Relaxed structures: amorphous SiO2/HfO2 with an oxide layer of 50% Nd and 50% Rb

Each slab has the added oxide between SiO2 below and HfO2 above. Learned potentials melted, quenched and relaxed it. DFT then relaxed only its middle, for up to 12 steps.

A slab (Hf24Nd4O104Rb4Si24), relaxed in r2SCAN:
160
Lattice="10.5 0 0 0 10.5 0 0 0 29" pbc="T T F"
O 4.816 9.271 5.01
O 5.303 1.534 5.136
O 2.946 6.941 5.233
O 7.318 10.379 5.221
O 1.127 8.597 5.324
O 5.71 4.229 5.437
Si 5.718 0.02 5.584
O 1.994 0.681 5.654
O 5.503 6.865 5.718
Si 4.252 7.87 5.726
O 0.053 6.23 5.8
O 7.854 5.862 5.936
Si 1.434 7.113 5.919
O 9.991 10.393 5.927
Si 5.011 2.874 6.018
O 3.381 3.003 5.984
O 0.699 2.908 6.094
Si 8.499 0.38 6.233
O 8.59 2.023 6.211
Si 6.28 5.552 6.225
Si 1.025 9.971 6.153
Si 2.096 2.129 6.41
Si 9.253 5.872 6.768
Si 9.8 2.844 6.941
O 5.594 0.103 7.207
O 3.852 8.416 7.193
O 9.397 4.352 7.307
O 1.685 7.072 7.539
O 5.571 2.79 7.563
O 1.512 9.627 7.683
O 8.112 10.235 7.676
O 6.005 5.307 7.826
O 2.183 1.842 8.014
O 9.069 6.907 8.032
Si 2.499 8.381 8.074
O 10.091 1.973 8.277
Si 6.66 10.375 8.389
Si 5.738 3.947 8.702
Si 1.024 2.216 9.099
O 6.129 9.006 9.345
O 0.298 5.792 9.364
O 6.666 0.941 9.593
O 7.053 3.453 9.566
Si 9.507 6.697 9.574
O 2.737 8.649 9.602
O 1.532 3.648 9.706
O 4.528 4.1 9.746
O 5.115 6.53 10.068
O 0.871 1.195 10.332
O 8.283 5.96 10.312
Si 1.307 5.122 10.406
O 9.918 8.012 10.45
O 2.613 6.22 10.494
Si 5.648 7.991 10.538
Si 7.22 2.156 10.57
O 8.766 1.752 11
Si 4.727 5.175 10.971
Si 2.815 7.787 10.951
Rb 3.656 0.978 11.431
O 4.289 8.364 11.475
Si 10.245 1.247 11.552
O 6.845 7.662 11.625
O 6.233 5.038 11.736
Si 7.468 6.111 11.693
O 0.71 5.083 11.837
O 6.272 2.285 11.867
O 1.644 8.331 11.933
Si 0.008 8.574 11.862
O 10.116 10.143 11.948
O 3.857 4.693 12.223
O 0.342 2.112 12.725
O 8.398 5.754 12.932
O 9.884 7.873 13.178
Rb 7.609 10.173 13.304
Hf 5.476 3.592 13.499
Nd 1.56 3.871 13.519
O 3.705 2.67 13.898
Si 9.431 6.482 14.004
O 0.161 5.554 14.439
O 5.791 5.135 14.575
O 6.9 2.699 14.748
O 4.774 0.469 15.273
O 8.511 6.804 15.277
Rb 1.469 7.983 15.35
O 1.506 0.564 15.609
Hf 3.162 1.707 15.7
O 1.806 3.39 15.8
Nd 7.601 4.809 15.938
O 7.804 10.451 15.941
Hf 6.302 1.314 16.141
Rb 5.259 8.215 16.185
O 4.777 2.811 16.581
Hf 1.102 4.276 17.41
O 2.494 9.276 17.422
Hf 0.954 0.174 17.486
O 1.611 6.191 17.537
O 9.601 4.519 17.578
O 6.184 5.538 17.643
O 10.154 9.013 17.638
O 2.838 1.357 17.714
O 6.163 0.011 17.792
O 9.6 1.067 17.789
Hf 8.343 9.931 17.811
O 6.872 2.651 18.167
Hf 5.065 3.903 18.23
O 3.022 4.153 18.374
O 7.69 8.033 18.638
O 0.87 2.804 18.865
Nd 10.018 6.91 18.986
O 4.368 7.644 18.999
Hf 3.014 9.159 19.247
Nd 9.159 2.799 19.28
Hf 2.771 6.138 19.306
Hf 6.088 1.099 19.405
Hf 6.416 6.664 19.356
Hf 2.635 2.106 19.501
O 1.608 7.832 19.623
O 1.538 0.231 19.656
O 4.649 2.564 19.653
O 7.963 0.358 19.768
O 1.044 5.256 19.919
O 4.723 5.312 19.867
O 7.975 5.431 19.861
O 4.468 10.487 19.93
O 2.834 1.393 21.492
O 6.33 1.39 21.494
O 9.835 1.389 21.498
O 2.836 6.643 21.5
O 6.332 6.64 21.503
O 9.831 6.639 21.503
O 2.829 4.117 21.695
O 6.33 4.115 21.694
O 9.835 4.112 21.694
O 2.83 9.368 21.698
O 6.333 9.362 21.693
O 9.831 9.364 21.689
Hf 1.082 5.228 21.987
Hf 4.58 5.23 21.988
Hf 8.084 5.229 21.985
Hf 1.08 10.48 21.979
Hf 4.583 10.477 21.98
Hf 8.081 10.478 21.979
Hf 2.831 2.64 23.08
Hf 6.33 2.642 23.078
Hf 9.832 2.643 23.081
Hf 2.831 7.893 23.084
Hf 6.333 7.891 23.084
Hf 9.832 7.896 23.082
O 8.075 1.35 23.45
O 1.089 1.347 23.453
O 4.583 1.347 23.452
O 1.08 3.787 23.513
O 4.577 3.787 23.508
O 8.083 3.789 23.505
O 1.088 6.6 23.456
O 4.582 6.597 23.462
O 8.084 6.599 23.458
O 1.077 9.04 23.507
O 4.583 9.037 23.506
O 8.082 9.041 23.506

A slab (Hf24Nd4O104Rb4Si24), relaxed in r2SCAN:
160
Lattice="10.5 0 0 0 10.5 0 0 0 29" pbc="T T F"
O 3.835 1.949 5.068
O 5.42 7.312 5.067
O 7.179 9.641 5.228
O 4.566 9.791 5.15
O 4.214 4.76 5.315
O 2.009 0.063 5.501
O 2.869 7.014 5.606
O 0.617 8.298 5.558
Si 5.799 8.831 5.633
O 9.753 10.49 5.56
Si 3.579 0.453 5.711
O 0.619 5.64 5.694
Si 4.319 6.324 5.81
O 7.817 1.751 5.917
Si 3.627 3.347 5.914
Si 8.202 0.136 6.04
O 2.006 3.444 6.091
Si 0.658 9.84 6.056
O 9.778 3.491 6.202
Si 1.352 7.005 6.154
Si 0.667 4.243 6.524
Si 8.435 2.931 6.902
O 5.976 8.555 7.226
O 3.978 0.544 7.289
O 4.425 3.103 7.31
O 7.401 4.099 7.425
O 4.625 6.351 7.413
O 8.092 10.269 7.635
O 0.725 9.852 7.665
O 1.272 7.04 7.788
Si 4.677 1.736 8.148
O 0.771 4.534 8.123
Si 5.634 7.336 8.239
O 8.822 2.155 8.269
O 6.238 1.427 8.472
Si 7.788 0.97 8.683
O 6.863 6.361 8.689
Si 7.204 4.782 8.876
Si 1.327 5.867 8.915
O 2.574 8.751 9.169
Si 1.209 9.648 9.173
O 2.827 5.603 9.534
O 3.956 1.871 9.593
O 5.097 8.062 9.587
O 1.696 0.629 9.741
O 6.067 4.021 9.745
O 8.584 4.825 9.72
O 8.094 0.469 10.159
O 0.482 6.377 10.203
O 0.073 9.276 10.195
Si 3.722 8.625 10.279
Si 3.032 1.024 10.613
Rb 8.166 8.078 10.729
O 3.874 10.1 10.945
Si 3.242 5.88 11.095
Nd 10.112 0.8 11.294
Si 8.731 4.336 11.272
O 9.28 2.877 11.418
Si 5.798 4.085 11.377
O 3.343 7.488 11.371
O 4.638 5.246 11.548
Si 0.574 6.167 11.84
O 2.485 1.726 11.918
O 7.254 4.606 11.943
O 2.011 5.285 12.009
O 9.724 5.305 12.126
O 5.285 2.833 12.178
Rb 6.288 0.342 12.446
O 0.631 7.342 12.885
O 9.055 0.182 13.145
Nd 3.428 3.049 13.676
Rb 9.342 3.115 14.147
O 5.708 8.926 14.474
O 4.428 1.124 14.704
Si 8.865 10.375 14.714
O 1.647 2.308 15.054
Nd 1.43 6.962 15.051
O 8.725 8.788 15.074
O 4.968 4.25 15.219
O 2.425 4.881 15.159
O 7.495 0.51 15.36
O 10.144 0.554 15.448
Hf 4.127 9.71 15.356
O 3.59 7.574 15.568
O 2.104 10.176 15.708
Si 1.143 0.973 15.84
Hf 6.968 8.752 16.015
Nd 5.906 2.322 16.13
O 7.692 3.852 16.233
O 10.371 4.329 16.346
Hf 4.493 5.823 16.301
O 6.408 6.885 16.748
Hf 1.851 3.756 16.781
O 5.181 9.704 17
Si 8.964 4.169 17.128
O 0.607 7.144 17.062
O 0.973 1.667 17.32
O 3.457 2.624 17.436
O 2.841 5.49 17.579
O 7.573 9.305 17.898
O 8.78 5.533 18.064
O 9.055 2.887 18.183
O 5.222 5.108 18.153
O 5.925 2.152 18.401
Rb 2.061 9.304 18.409
Hf 6.875 6.047 18.686
Hf 0.345 6.261 18.707
O 0.879 4.089 18.804
O 4.773 7.507 19.097
Hf 5.639 9.324 19.098
Hf 0.403 2.117 19.193
Hf 3.948 2.123 19.287
Hf 7.591 2.233 19.371
O 9.908 7.843 19.383
O 4.33 0.163 19.451
O 9.471 0.742 19.473
Hf 3.643 5.835 19.456
Hf 8.74 9.336 19.519
O 2.013 1.156 19.745
O 1.983 6.987 19.724
O 7.208 4.154 19.829
O 7.217 7.731 19.832
O 7.055 0.286 19.916
O 3.385 3.945 20.003
O 0.439 9.292 21.448
O 5.689 9.287 21.445
O 0.442 2.283 21.454
O 5.688 2.299 21.452
O 0.446 5.786 21.455
O 5.691 5.789 21.453
O 8.216 2.293 21.647
O 2.969 5.79 21.648
O 8.221 5.787 21.642
O 2.966 9.292 21.64
O 2.966 2.293 21.652
O 8.213 9.288 21.652
Hf 1.851 0.541 21.934
Hf 7.104 0.541 21.934
Hf 1.853 4.041 21.94
Hf 7.1 4.041 21.937
Hf 1.854 7.542 21.932
Hf 7.102 7.536 21.934
Hf 4.437 2.292 23.038
Hf 9.687 2.288 23.036
Hf 4.439 5.792 23.038
Hf 9.687 5.787 23.035
Hf 4.437 9.29 23.029
Hf 9.69 9.288 23.033
O 0.48 0.536 23.408
O 5.73 0.542 23.401
O 0.48 4.037 23.41
O 5.731 4.044 23.412
O 0.481 7.543 23.402
O 5.731 7.541 23.405
O 3.29 0.539 23.46
O 8.54 0.542 23.461
O 3.29 4.044 23.469
O 8.539 4.041 23.464
O 3.29 7.545 23.459
O 8.54 7.534 23.461

A slab (Hf24Nd4O104Rb4Si24), relaxed in r2SCAN:
160
Lattice="10.5 0 0 0 10.5 0 0 0 29" pbc="T T F"
O 3.696 0.195 5.039
O 1.957 2.213 5.077
O 0.95 10.071 5.126
O 6.264 9.827 5.239
O 7.103 7.134 5.413
O 8.821 9.131 5.422
Si 2.177 0.62 5.499
O 6.562 4.452 5.507
O 9.173 5.46 5.503
O 1.336 4.87 5.593
O 0.394 7.495 5.754
Si 5.102 0.3 5.896
Si 2.313 3.588 5.943
O 3.919 3.954 5.852
Si 7.601 5.665 5.95
Si 7.304 8.705 5.867
Si 10.387 9.056 5.91
O 5.554 1.892 6.015
Si 0.138 5.901 6.104
Si 5.445 3.518 6.31
O 2.238 0.575 7.108
O 4.855 10.169 7.38
O 2.057 3.175 7.491
O 6.982 8.707 7.481
O 10.259 9.547 7.453
O 7.612 5.646 7.572
O 0.058 5.784 7.718
O 5.776 3.847 7.899
Si 1.889 1.726 8.175
Si 5.565 8.991 8.245
O 4.657 7.613 8.285
O 0.335 1.472 8.572
Si 6.919 4.729 8.703
Si 10.296 10.442 8.781
O 2.874 5.643 8.925
Si 1.113 5.65 9.114
O 8.791 0.241 9.393
Si 4.298 6.402 9.357
O 8.118 4.057 9.481
O 5.793 5.613 9.541
O 2.72 1.697 9.571
O 0.413 4.14 9.581
Rb 8.756 7.474 9.716
O 5.982 9.522 9.701
O 0.551 9.614 9.952
O 0.752 6.806 10.072
Si 9.507 3.93 10.361
O 4.195 7.188 10.747
Si 8.653 0.879 10.883
O 4.535 0.756 11.103
Si 3.04 1.372 11.142
O 9.112 2.441 11.052
Si 5.752 10.236 11.133
O 7.142 0.599 11.447
O 9.387 5.076 11.482
Si 0.644 9.909 11.566
O 1.956 0.311 11.716
O 9.676 0.102 11.88
Si 4.538 7.667 12.242
O 5.481 9.046 12.192
O 3.046 2.486 12.276
O 0.977 3.936 12.458
O 0.679 8.815 12.725
O 3.611 4.875 12.808
Si 10.337 5.04 12.871
O 3.086 7.95 12.854
O 5.481 6.635 13.041
Si 2.459 3.759 13.138
O 0.725 6.368 13.113
Si 1.609 7.674 13.483
Nd 7.926 2.774 13.761
O 6.117 4.159 13.785
Si 4.92 5.23 13.774
O 9.238 4.676 13.946
Rb 8.265 8.536 13.854
O 2.232 3.757 14.726
O 7.264 0.76 14.874
Rb 2.258 0.323 15.01
O 1.829 7.688 15.058
O 9.575 2.179 15.181
O 4.36 5.638 15.215
O 10.285 9.703 15.748
O 4.498 1.446 15.828
Hf 2.357 5.65 15.878
Rb 7.454 5.838 15.883
O 4.65 8.973 16.011
Hf 8.954 0.522 16.121
O 0.453 5.638 16.188
Hf 5.779 0.096 16.256
O 7.652 9.496 16.734
Nd 0.354 3.44 17.049
Nd 0.597 8.16 17.347
O 2.496 4.421 17.44
Nd 4.083 2.825 17.632
O 2.59 6.846 17.592
O 1.973 1.694 17.708
O 8.904 4.45 17.735
O 6.277 1.523 17.804
O 9.07 1.657 17.822
O 5.971 4.255 17.846
Hf 4.135 8.163 17.793
O 5.899 6.982 17.904
O 9.051 7.227 17.956
O 2.688 9.444 18.258
Hf 7.545 3.227 18.429
Hf 7.398 8.288 18.407
O 5.517 9.553 18.387
O 0.21 9.916 18.852
O 0.548 4.556 19.249
Hf 2.05 0.56 19.27
Hf 2.294 5.607 19.383
Hf 9.38 5.744 19.421
Hf 5.701 5.608 19.489
Hf 5.972 0.552 19.567
Hf 9.372 0.611 19.568
O 3.994 4.505 19.628
O 7.73 9.846 19.635
O 4.05 1.369 19.69
O 4.073 7.105 19.836
O 7.546 4.56 19.892
O 0.592 6.997 19.853
O 0.49 1.738 20.026
O 7.549 1.869 20.013
O 7.484 7.061 20.012
O 2.285 0.616 21.604
O 5.79 0.616 21.604
O 9.288 0.616 21.605
O 2.293 5.867 21.604
O 5.794 5.866 21.601
O 9.29 5.865 21.603
O 2.294 3.143 21.804
O 5.795 3.145 21.801
O 9.293 3.144 21.803
O 2.293 8.395 21.799
O 5.791 8.394 21.796
O 9.293 8.394 21.799
Hf 0.542 2.032 22.09
Hf 4.045 2.034 22.089
Hf 7.543 2.031 22.09
Hf 0.543 7.283 22.086
Hf 4.042 7.282 22.084
Hf 7.542 7.282 22.084
Hf 2.294 4.618 23.191
Hf 5.795 4.621 23.189
Hf 9.293 4.618 23.191
Hf 2.291 9.869 23.189
Hf 5.791 9.867 23.188
Hf 9.291 9.868 23.189
O 0.54 0.663 23.563
O 4.039 0.665 23.561
O 7.541 0.665 23.565
O 0.542 3.472 23.618
O 4.046 3.474 23.615
O 7.544 3.475 23.615
O 0.543 5.913 23.559
O 4.045 5.914 23.558
O 7.542 5.917 23.562
O 0.541 8.723 23.611
O 4.042 8.722 23.612
O 7.54 8.723 23.608

A slab (Hf24Nd4O104Rb4Si24), relaxed in r2SCAN:
160
Lattice="10.5 0 0 0 10.5 0 0 0 29" pbc="T T F"
O 8.274 3.358 5.101
O 6.327 1.685 5.182
O 5.627 4.313 5.416
O 10.084 5.055 5.51
O 4.597 10.316 5.542
O 1.891 0.118 5.641
Si 6.782 3.162 5.672
O 0.167 2.249 5.815
O 9.786 10.264 5.941
Si 9.652 3.538 5.956
O 1.067 7.062 5.963
O 9.02 7.674 5.982
O 7.184 9.766 6.044
Si 5.993 0.391 6.11
O 3.271 8.268 6.182
Si 0.534 0.724 6.344
O 3.303 5.57 6.257
Si 10.114 6.482 6.32
Si 3.222 9.884 6.262
Si 8.67 9.215 6.472
Si 4.653 4.762 6.682
Si 2.508 6.942 6.674
O 6.888 3.154 7.301
O 4.352 3.371 7.518
O 9.363 3.619 7.54
O 5.704 0.952 7.634
O 5.41 5.811 7.647
O 3.261 10.345 7.814
O 9.987 6.098 7.912
O 0.81 0.624 7.974
Si 5.638 2.513 8.107
O 8.748 9.251 8.094
O 2.224 7.022 8.267
Si 9.175 4.836 8.578
O 6.569 7.898 8.592
O 7.698 5.417 8.842
Si 6.348 6.304 8.847
Si 2.168 0.381 8.864
Si 7.656 8.859 9.306
O 2.649 1.833 9.454
O 5.956 2.658 9.646
Rb 9.194 1.44 9.848
Si 2.309 6.462 9.781
O 9.753 4.22 9.938
O 6.864 10.164 9.919
O 3.362 5.191 9.994
O 1.947 9.905 10.132
O 5.716 6.224 10.291
O 0.925 6.074 10.484
O 8.328 8.116 10.573
O 3.258 7.405 10.771
Si 2.622 2.428 10.99
Si 4.287 6.14 11.001
O 1.455 3.515 11.12
Si 0.291 4.683 11.143
O 4.354 10.207 11.085
Si 5.683 2.726 11.236
Si 5.943 10.273 11.328
O 4.101 2.939 11.454
Si 2.77 10.13 11.606
O 6.28 1.324 11.844
O 6.533 3.959 11.818
O 2.261 1.181 11.949
Si 7.847 8.067 12.193
O 6.516 9.072 12.229
O 10.129 4.808 12.537
O 4.727 5.785 12.503
O 7.321 6.532 12.494
Si 6.314 5.291 12.782
O 2.408 9.232 12.826
O 8.991 8.606 13.127
Rb 1.103 6.984 13.502
Rb 10.059 2.39 13.847
O 6.356 4.754 14.27
O 4.61 0.36 14.36
Nd 5.714 2.056 15.036
O 2.614 5.263 15.028
Rb 9.006 5.483 15.236
Nd 3.016 9.573 15.17
Nd 9.128 9.54 15.35
O 7.873 2.198 15.662
Nd 4.847 5.715 15.75
O 1.052 3.115 15.848
O 3.869 3.179 15.829
O 4.199 7.859 15.84
O 0.645 8.633 15.777
Si 2.409 3.961 15.913
O 7.77 8.003 15.863
O 5.814 1.554 17.413
O 9.583 1.453 17.53
O 5.891 4.103 17.468
O 9.405 4.006 17.63
O 2.539 4.282 17.562
O 5.892 6.713 17.584
O 9.511 6.779 17.601
O 2.66 9.499 17.554
O 2.453 1.7 17.729
Hf 7.799 2.636 17.669
O 2.412 6.939 17.692
O 5.946 9.266 17.725
O 9.32 9.315 17.66
Hf 0.664 8.009 17.817
Hf 7.639 7.957 17.886
Hf 0.629 2.696 17.958
Hf 4.217 2.728 18.029
Hf 4.211 8.04 17.982
Hf 9.436 5.39 19.148
Hf 5.966 0.133 19.158
Hf 9.45 0.131 19.178
Hf 2.466 0.193 19.178
O 7.694 1.258 19.179
Hf 5.989 5.325 19.165
Hf 2.407 5.54 19.219
O 4.257 1.272 19.443
O 0.66 6.535 19.439
O 4.216 6.515 19.41
O 7.689 6.489 19.353
O 0.678 1.268 19.458
O 7.641 3.951 19.546
O 0.733 9.245 19.493
O 0.737 3.995 19.555
O 4.22 3.986 19.606
O 4.175 9.264 19.647
O 7.701 9.25 19.633
O 2.451 5.123 21.279
O 5.952 5.127 21.281
O 9.443 5.127 21.282
O 2.45 10.372 21.275
O 5.951 10.375 21.276
O 9.442 10.376 21.276
O 2.454 2.596 21.47
O 5.955 2.599 21.476
O 9.453 2.6 21.474
O 2.453 7.846 21.472
O 5.953 7.848 21.476
O 9.452 7.849 21.474
Hf 0.704 3.712 21.762
Hf 4.204 3.712 21.762
Hf 7.703 3.716 21.765
Hf 0.704 8.96 21.758
Hf 4.205 8.961 21.759
Hf 7.703 8.966 21.762
Hf 2.454 1.124 22.858
Hf 5.954 1.126 22.861
Hf 9.452 1.127 22.86
Hf 2.453 6.375 22.862
Hf 5.954 6.376 22.866
Hf 9.452 6.377 22.865
O 0.702 5.081 23.233
O 4.203 5.081 23.235
O 7.701 5.083 23.243
O 0.701 10.331 23.227
O 4.202 10.33 23.23
O 7.701 10.332 23.238
O 0.705 2.272 23.287
O 4.203 2.271 23.288
O 7.704 2.273 23.288
O 0.704 7.523 23.288
O 4.203 7.523 23.289
O 7.704 7.525 23.29

A slab (Hf24Nd4O104Rb4Si24), relaxed in r2SCAN:
160
Lattice="10.5 0 0 0 10.5 0 0 0 29" pbc="T T F"
O 8.019 7.15 5.031
O 6.321 9.27 5.136
O 5.318 6.712 5.283
O 4.869 4.063 5.424
O 8.17 0.663 5.486
Si 6.573 7.713 5.609
O 5.598 1.404 5.658
O 0.346 6.641 5.678
O 3.066 2.214 5.836
Si 6.651 0.181 5.923
O 2.818 5.676 5.929
Si 4.449 5.534 6.024
O 0.367 1.914 6.074
Si 9.285 6.987 6.069
Si 4.62 2.615 6.156
O 8.524 3.012 6.255
Si 9.27 1.555 6.351
O 1.88 10.378 6.402
Si 1.857 1.486 6.633
Si 1.638 6.504 6.68
O 9.398 8.479 6.722
O 8.886 5.684 6.952
O 2.342 7.92 7
O 6.735 7.722 7.229
Si 8.494 4.187 7.368
O 6.513 10.289 7.521
O 4.791 5.529 7.619
Si 1.972 9.331 7.635
O 9.37 0.597 7.675
O 4.869 2.918 7.758
Si 9.541 9.507 7.978
O 7.057 4.287 8.068
O 1.124 5.967 8.147
O 2.27 1.735 8.221
Si 6.81 8.898 8.339
O 9.59 3.572 8.396
Si 5.484 4.293 8.413
O 0.569 9.319 8.471
O 3.149 9.835 8.627
O 8.343 8.993 8.947
Si 3.122 0.824 9.264
O 4.651 1.273 9.465
O 5.808 8.912 9.514
Si 1.201 5.559 9.749
Si 9.855 3.362 10.02
O 5.363 3.87 9.994
O 0.867 3.979 10.063
Rb 7.798 6.495 10.378
O 6.934 1.7 10.512
O 9.575 1.826 10.494
Si 5.42 2.263 10.482
O 2.599 5.781 10.519
O 0.135 6.474 10.567
O 3.847 7.95 10.584
O 2.5 0.876 10.754
Si 5.187 8.747 10.991
O 8.958 4.2 11.116
Si 8.262 1.379 11.41
Si 3.092 6.962 11.582
O 4.674 10.095 11.745
O 6.244 7.955 11.831
O 4.584 2.102 11.887
Si 3.557 0.749 12.013
O 8.376 10.392 11.964
Si 0.306 7.139 12.089
O 1.784 7.873 12.081
O 9.542 8.117 12.131
O 8.082 2.329 12.71
Rb 2.754 3.923 12.77
Si 8.651 3.89 12.763
O 3.914 6.392 12.799
Si 8.986 9.329 13.115
O 0.426 6.143 13.318
O 2.737 0.665 13.356
O 7.503 4.819 13.373
O 9.998 3.69 13.612
O 10.263 9.948 13.892
Nd 5.854 7.297 13.968
O 7.809 8.796 14.061
Rb 6.076 0.551 14.363
O 4.425 8.811 14.63
Nd 0.484 1.669 14.651
Nd 2.324 9.04 14.682
Hf 0.452 5.165 15.14
O 1.567 3.575 15.226
Nd 7.29 4.24 15.774
O 9.186 5.34 15.833
O 1.618 6.803 15.938
O 1.957 0.418 16.045
O 5.923 6.169 15.987
O 9.317 1.772 16.182
Rb 9.168 8.031 16.326
O 6.078 2.303 16.555
O 0.672 4.837 17.644
O 3.93 5 17.835
Hf 2.153 6.204 17.782
O 4.118 10.3 17.817
O 7.158 5.133 17.91
Hf 5.5 6.336 17.904
O 0.266 10.108 17.894
O 7.443 0.222 18.015
Hf 2.163 0.76 17.965
Hf 9.358 1.153 17.999
Hf 5.565 1.316 18.097
O 3.737 7.53 18.151
O 3.568 2.195 18.493
O 0.752 2.088 18.634
O 8.857 2.873 18.904
O 6.034 8.038 18.941
O 1.25 7.39 19.038
O 8.959 8.096 19.097
Hf 0.26 3.959 19.326
Hf 4.129 9.071 19.372
O 5.894 2.757 19.456
Hf 4.027 3.861 19.487
Hf 7.457 4.131 19.539
Hf 0.207 8.934 19.519
Hf 7.488 9.323 19.511
O 2.252 10.081 19.763
O 2.172 4.776 19.886
O 9.191 0.025 20.018
O 9.205 5.122 20.034
O 5.573 5.273 19.954
O 5.632 10.406 19.983
O 0.418 3.942 21.618
O 3.913 3.944 21.621
O 7.423 3.946 21.621
O 0.413 9.194 21.613
O 3.923 9.195 21.614
O 7.417 9.196 21.613
O 0.422 1.222 21.802
O 3.916 1.223 21.807
O 7.419 1.222 21.807
O 0.419 6.468 21.811
O 3.918 6.47 21.809
O 7.416 6.471 21.809
Hf 2.168 0.104 22.092
Hf 5.667 0.105 22.095
Hf 9.169 0.103 22.094
Hf 2.168 5.351 22.104
Hf 5.667 5.354 22.101
Hf 9.167 5.352 22.104
Hf 0.42 2.686 23.2
Hf 3.917 2.687 23.202
Hf 7.421 2.687 23.2
Hf 0.418 7.938 23.198
Hf 3.919 7.939 23.198
Hf 7.418 7.942 23.198
O 2.167 1.534 23.627
O 5.667 1.54 23.623
O 9.171 1.538 23.62
O 2.163 3.978 23.577
O 5.668 3.981 23.572
O 9.172 3.98 23.578
O 2.17 6.788 23.63
O 5.666 6.791 23.627
O 9.166 6.79 23.626
O 2.165 9.228 23.56
O 5.67 9.234 23.57
O 9.167 9.232 23.569

A slab (Hf24Nd4O104Rb4Si24), relaxed in r2SCAN:
160
Lattice="10.5 0 0 0 10.5 0 0 0 30" pbc="T T F"
O 5.676 0.878 5.399
O 5.989 3.707 5.531
O 4.788 8.552 5.615
O 7.83 5.786 5.806
O 5.156 6.067 6.161
Si 5.198 10.013 6.218
Si 5.959 2.256 6.281
Si 6.423 5.077 6.307
O -0.001 6.681 6.254
O 2.629 6.923 6.293
Si 4.192 7.309 6.521
O 2.158 2.069 6.675
O 1.403 4.589 6.67
Si 8.938 6.659 6.661
O 8.448 8.192 6.654
O 8.978 0.225 6.889
O 7.445 2.252 6.904
O 3.774 10.405 6.887
Si 1.363 6.176 6.994
O 10.113 2.678 7.197
O 6.44 9.789 7.239
O 4.737 2.256 7.381
Si 1.163 3.161 7.357
Si 8.029 9.513 7.447
Si 3.377 1.341 7.471
Si 8.837 1.728 7.502
O 6.666 4.734 7.901
O 4.245 7.67 8.118
O 8.926 6.031 8.172
O 1.363 6.406 8.621
O 6.693 7.176 8.742
O 1.645 3.34 8.912
Si 7.486 5.762 8.855
O 2.813 1.052 8.968
O 8.643 1.626 9.109
O 8.263 9.516 9.057
Si 5.213 7.354 9.359
Si 2.18 2.198 9.963
Si 8.458 0.265 10.09
Si 0.883 6.684 10.133
Rb 5.833 2.897 10.176
O 4.633 6.099 10.228
O 7.675 5.052 10.257
O 0.299 8.152 10.412
O 10.254 5.614 10.508
O 5.409 8.545 10.462
O 0.925 1.651 10.804
O 7.189 0.563 11.025
O 3.237 2.807 11.021
Si 9.033 4.825 11.142
O 2.157 6.491 11.08
O 9.605 10.285 11.105
O 9.365 3.268 11.186
Si 3.655 6.269 11.56
Si 10.241 8.927 11.746
Si 0.187 2.627 11.888
Si 5.549 8.299 12.085
O 1.242 3.81 12.243
O 3.719 4.939 12.45
O 9.019 7.98 12.426
Si 2.859 3.516 12.517
O 6.608 7.117 12.461
O 4.129 7.556 12.452
Si 6.605 0.677 12.583
O 5.585 1.842 12.636
O 8.608 5.354 12.578
O 5.921 9.655 12.866
O 0.72 9.128 12.968
O 10.203 1.822 13.148
Si 8.071 6.799 13.077
O 7.81 0.851 13.698
O 3.096 2.864 13.899
Si 9.079 1.736 14.338
O 8.239 6.674 14.663
Rb 2.304 0.418 14.8
O 8.684 3.169 14.947
Rb 5.703 3.264 14.861
Nd 10.06 8.271 14.861
O 9.879 0.796 15.361
Rb 3.212 5.892 15.461
O 0.391 6.375 15.968
O 8.175 9.108 16.119
Nd 9.184 5.037 16.304
Nd 6.045 10.009 16.539
O 0.553 9.236 16.581
O 4.692 8.186 16.715
O 4.725 1.519 16.848
Hf 9.403 10.375 17.074
O 7.727 1.08 17.406
Nd 0.928 7.502 18.154
O 2.997 6.242 18.257
O 9.256 6.243 18.333
Hf 4.418 2.442 18.526
O 6.222 3.689 18.507
O 10.243 0.979 18.582
O 2.599 3.598 18.566
O 9.514 3.562 18.563
O 6.24 6.437 18.605
Hf 4.433 7.649 18.592
O 2.768 8.864 18.678
O 6.358 9.047 18.658
O 9.4 8.966 18.692
Hf 7.763 2.355 18.973
Hf 7.872 7.541 19.101
O 2.929 1.165 19.191
Hf 1.142 2.249 19.286
O 5.771 1.34 19.512
Hf 2.757 5.093 20.043
O 0.891 5.985 20.018
Hf 9.63 4.962 20.133
Hf 6.099 5.021 20.181
O 8.114 0.853 20.302
Hf 2.582 9.996 20.273
Hf 6.347 10.171 20.331
Hf 9.814 10.2 20.299
O 4.42 6.248 20.374
O 7.939 6.14 20.532
O 4.425 3.68 20.557
O 4.494 9.165 20.639
O 0.968 0.87 20.73
O 0.847 3.589 20.697
O 7.87 3.612 20.668
O 0.898 8.834 20.655
O 7.945 8.83 20.752
O 2.683 4.786 22.356
O 6.18 4.789 22.356
O 9.674 4.79 22.357
O 2.681 10.036 22.357
O 6.181 10.04 22.358
O 9.674 10.041 22.358
O 2.686 2.26 22.548
O 2.687 7.511 22.549
O 6.186 2.263 22.554
O 9.685 2.264 22.554
O 6.187 7.513 22.554
O 9.685 7.515 22.554
Hf 0.936 3.377 22.84
Hf 4.436 3.378 22.841
Hf 7.934 3.38 22.843
Hf 0.936 8.627 22.841
Hf 4.437 8.627 22.842
Hf 7.935 8.63 22.845
Hf 2.686 0.791 23.941
Hf 6.186 0.792 23.944
Hf 9.685 0.794 23.943
Hf 2.686 6.04 23.939
Hf 6.186 6.04 23.942
Hf 9.685 6.043 23.942
O 0.933 4.748 24.309
O 4.436 4.747 24.312
O 7.931 4.75 24.315
O 0.933 9.998 24.311
O 4.436 9.997 24.313
O 7.931 10.001 24.318
O 0.938 1.939 24.367
O 4.434 1.939 24.368
O 7.937 1.942 24.369
O 0.938 7.188 24.366
O 4.435 7.188 24.368
O 7.937 7.191 24.37
